Relaxed structures: Cs2PbCl2At2

A uniaxial stress strained Cs2PbCl2At2 along [110]. Positive strain is tensile. Indices refer to the conventional cell of the ordered crystal (I4/mmm). The atoms and the rest of the lattice relaxed, so that the only stress is the imposed one.

Cs2PbCl2At2 (I4/mmm), relaxed in BEEF-vdW (VASP):
{"group": "I4/mmm", "cell": {"a": 5.853, "c": 20.057}, "sites": [["At", "4e", 0, 0, 0.1672], ["Cl", "4c", 0, 0.5, 0], ["Cs", "4e", 0, 0, 0.3729], ["Pb", "2a", 0, 0, 0]]}

Cs2PbCl2At2 (I4/mmm), relaxed in LDA (CP2K):
{"group": "I4/mmm", "cell": {"a": 5.541, "c": 18.702}, "sites": [["At", "4e", 0, 0, 0.1714], ["Cl", "4c", 0, 0.5, 0], ["Cs", "4e", 0, 0, 0.3753], ["Pb", "2a", 0, 0, 0]]}

Cs2PbCl2At2 (I4/mmm), -2% uniaxial strain along [110], relaxed in r2SCAN (our DFT code):
{"group": "Fmmm", "cell": {"a": 7.944, "b": 8.187, "c": 19.503}, "sites": [["At", "8i", 0, 0, 0.169], ["Cl", "8e", 0.25, 0.25, 0], ["Cs", "8i", 0, 0, 0.3737], ["Pb", "4a", 0, 0, 0]]}

Cs2PbCl2At2 (I4/mmm), -2% uniaxial strain along [110], relaxed in PBEsol (our DFT code):
{"group": "Fmmm", "cell": {"a": 7.84, "b": 8.089, "c": 19.145}, "sites": [["At", "8i", 0, 0, 0.17], ["Cl", "8e", 0.25, 0.25, 0], ["Cs", "8i", 0, 0, 0.3737], ["Pb", "4a", 0, 0, 0]]}

Cs2PbCl2At2 (I4/mmm), -2% uniaxial strain along [110], relaxed in BEEF-vdW (VASP):
{"group": "Fmmm", "cell": {"a": 8.111, "b": 8.349, "c": 20.114}, "sites": [["At", "8i", 0, 0, 0.1671], ["Cl", "8e", 0.25, 0.25, 0], ["Cs", "8i", 0, 0, 0.3727], ["Pb", "4a", 0, 0, 0]]}

Cs2PbCl2At2 (I4/mmm), -2% uniaxial strain along [110], relaxed in LDA (CP2K):
{"group": "Fmmm", "cell": {"a": 7.679, "b": 7.921, "c": 18.743}, "sites": [["At", "8i", 0, 0, 0.1713], ["Cl", "8e", 0.25, 0.25, 0], ["Cs", "8i", 0, 0, 0.375], ["Pb", "4a", 0, 0, 0]]}

Cs2PbCl2At2 (I4/mmm), -1% uniaxial strain along [110], relaxed in r2SCAN (our DFT code):
{"group": "Fmmm", "cell": {"a": 8.025, "b": 8.146, "c": 19.49}, "sites": [["At", "8i", 0, 0, 0.169], ["Cl", "8e", 0.25, 0.25, 0], ["Cs", "8i", 0, 0, 0.3737], ["Pb", "4a", 0, 0, 0]]}

Cs2PbCl2At2 (I4/mmm), -1% uniaxial strain along [110], relaxed in PBEsol (our DFT code):
{"group": "Fmmm", "cell": {"a": 7.92, "b": 8.044, "c": 19.132}, "sites": [["At", "8i", 0, 0, 0.17], ["Cl", "8e", 0.25, 0.25, 0], ["Cs", "8i", 0, 0, 0.3737], ["Pb", "4a", 0, 0, 0]]}

Cs2PbCl2At2 (I4/mmm), -1% uniaxial strain along [110], relaxed in BEEF-vdW (VASP):
{"group": "Fmmm", "cell": {"a": 8.194, "b": 8.315, "c": 20.08}, "sites": [["At", "8i", 0, 0, 0.1672], ["Cl", "8e", 0.25, 0.25, 0], ["Cs", "8i", 0, 0, 0.373], ["Pb", "4a", 0, 0, 0]]}

Cs2PbCl2At2 (I4/mmm), -1% uniaxial strain along [110], relaxed in LDA (CP2K):
{"group": "Fmmm", "cell": {"a": 7.758, "b": 7.876, "c": 18.73}, "sites": [["At", "8i", 0, 0, 0.1713], ["Cl", "8e", 0.25, 0.25, 0], ["Cs", "8i", 0, 0, 0.375], ["Pb", "4a", 0, 0, 0]]}

Cs2PbCl2At2 (I4/mmm), +1% uniaxial strain along [110], relaxed in r2SCAN (our DFT code):
{"group": "Fmmm", "cell": {"a": 8.067, "b": 8.187, "c": 19.458}, "sites": [["At", "8i", 0, 0, 0.169], ["Cl", "8e", 0.25, 0.25, 0], ["Cs", "8i", 0, 0, 0.3739], ["Pb", "4a", 0, 0, 0]]}

Cs2PbCl2At2 (I4/mmm), +1% uniaxial strain along [110], relaxed in PBEsol (our DFT code):
{"group": "Fmmm", "cell": {"a": 7.957, "b": 8.08, "c": 19.109}, "sites": [["At", "8i", 0, 0, 0.17], ["Cl", "8e", 0.25, 0.25, 0], ["Cs", "8i", 0, 0, 0.3738], ["Pb", "4a", 0, 0, 0]]}

Cs2PbCl2At2 (I4/mmm), +1% uniaxial strain along [110], relaxed in BEEF-vdW (VASP):
{"group": "Fmmm", "cell": {"a": 8.247, "b": 8.359, "c": 20.032}, "sites": [["At", "8i", 0, 0, 0.1673], ["Cl", "8e", 0.25, 0.25, 0], ["Cs", "8i", 0, 0, 0.3733], ["Pb", "4a", 0, 0, 0]]}

Cs2PbCl2At2 (I4/mmm), +1% uniaxial strain along [110], relaxed in LDA (CP2K):
{"group": "Fmmm", "cell": {"a": 7.793, "b": 7.914, "c": 18.697}, "sites": [["At", "8i", 0, 0, 0.1714], ["Cl", "8e", 0.25, 0.25, 0], ["Cs", "8i", 0, 0, 0.3753], ["Pb", "4a", 0, 0, 0]]}

Cs2PbCl2At2 (I4/mmm), +2% uniaxial strain along [110], relaxed in r2SCAN (our DFT code):
{"group": "Fmmm", "cell": {"a": 8.032, "b": 8.268, "c": 19.434}, "sites": [["At", "8i", 0, 0, 0.169], ["Cl", "8e", 0.25, 0.25, 0], ["Cs", "8i", 0, 0, 0.3742], ["Pb", "4a", 0, 0, 0]]}

Cs2PbCl2At2 (I4/mmm), +2% uniaxial strain along [110], relaxed in PBEsol (our DFT code):
{"group": "Fmmm", "cell": {"a": 7.917, "b": 8.16, "c": 19.092}, "sites": [["At", "8i", 0, 0, 0.17], ["Cl", "8e", 0.25, 0.25, 0], ["Cs", "8i", 0, 0, 0.374], ["Pb", "4a", 0, 0, 0]]}

Cs2PbCl2At2 (I4/mmm), +2% uniaxial strain along [110], relaxed in BEEF-vdW (VASP):
{"group": "Fmmm", "cell": {"a": 8.215, "b": 8.442, "c": 20.003}, "sites": [["At", "8i", 0, 0, 0.1674], ["Cl", "8e", 0.25, 0.25, 0], ["Cs", "8i", 0, 0, 0.3736], ["Pb", "4a", 0, 0, 0]]}

Cs2PbCl2At2 (I4/mmm), +2% uniaxial strain along [110], relaxed in LDA (CP2K):
{"group": "Fmmm", "cell": {"a": 7.755, "b": 7.993, "c": 18.671}, "sites": [["At", "8i", 0, 0, 0.1715], ["Cl", "8e", 0.25, 0.25, 0], ["Cs", "8i", 0, 0, 0.3757], ["Pb", "4a", 0, 0, 0]]}

Cs2PbCl2At2 (I4/mmm), +2% uniaxial strain along [110], other dimensions held, relaxed in r2SCAN (our DFT code):
{"group": "Fmmm", "cell": {"a": 8.106, "b": 8.268, "c": 19.485}, "sites": [["At", "8i", 0, 0, 0.1686], ["Cl", "8e", 0.25, 0.25, 0], ["Cs", "8i", 0, 0, 0.3744], ["Pb", "4a", 0, 0, 0]]}

Cs2PbCl2At2 (I4/mmm), +2% uniaxial strain along [110], other dimensions held, relaxed in PBEsol (our DFT code):
{"group": "Fmmm", "cell": {"a": 8.0, "b": 8.16, "c": 19.121}, "sites": [["At", "8i", 0, 0, 0.1697], ["Cl", "8e", 0.25, 0.25, 0], ["Cs", "8i", 0, 0, 0.374], ["Pb", "4a", 0, 0, 0]]}

Cs2PbCl2At2 (I4/mmm), +2% uniaxial strain along [110], other dimensions held, relaxed in BEEF-vdW (VASP):
{"group": "Fmmm", "cell": {"a": 8.277, "b": 8.442, "c": 20.077}, "sites": [["At", "8i", 0, 0, 0.1668], ["Cl", "8e", 0.25, 0.25, 0], ["Cs", "8i", 0, 0, 0.3735], ["Pb", "4a", 0, 0, 0]]}

Cs2PbCl2At2 (I4/mmm), +2% uniaxial strain along [110], other dimensions held, relaxed in LDA (CP2K):
{"group": "Fmmm", "cell": {"a": 7.836, "b": 7.993, "c": 18.705}, "sites": [["At", "8i", 0, 0, 0.1712], ["Cl", "8e", 0.25, 0.25, 0], ["Cs", "8i", 0, 0, 0.3758], ["Pb", "4a", 0, 0, 0]]}
